Relaxed surfaces of Ge5V8C4 (P-6m2)

Miller indices refer to the conventional cell with roughly a = 3.0 Å, c = 26.6 Å. A slab's termination, or an adsorbate's site, needn't be the most stable one. Unless it was free, the lattice is the bulk crystal's, which may come from another functional.

A (0001) slab (4 C, 5 Ge and 8 V atoms), relaxed in r2SCAN:
17
Lattice="3.0063 0 0 -1.5032 2.6036 0 0 0 38.4822" pbc="T T F"
Ge 1.503 0.868 7.002
V 0 1.736 9.177
C 0 0 10.216
V 1.503 0.868 11.303
Ge 0 1.736 13.242
V 1.503 0.868 15.174
C 0 0 16.24
V 0 1.736 17.305
Ge 1.503 0.868 19.241
V 0 1.736 21.177
C 0 0 22.243
V 1.503 0.868 23.308
Ge 0 1.736 25.24
V 1.503 0.868 27.179
C 0 0 28.266
V 0 1.736 29.305
Ge 1.503 0.868 31.48
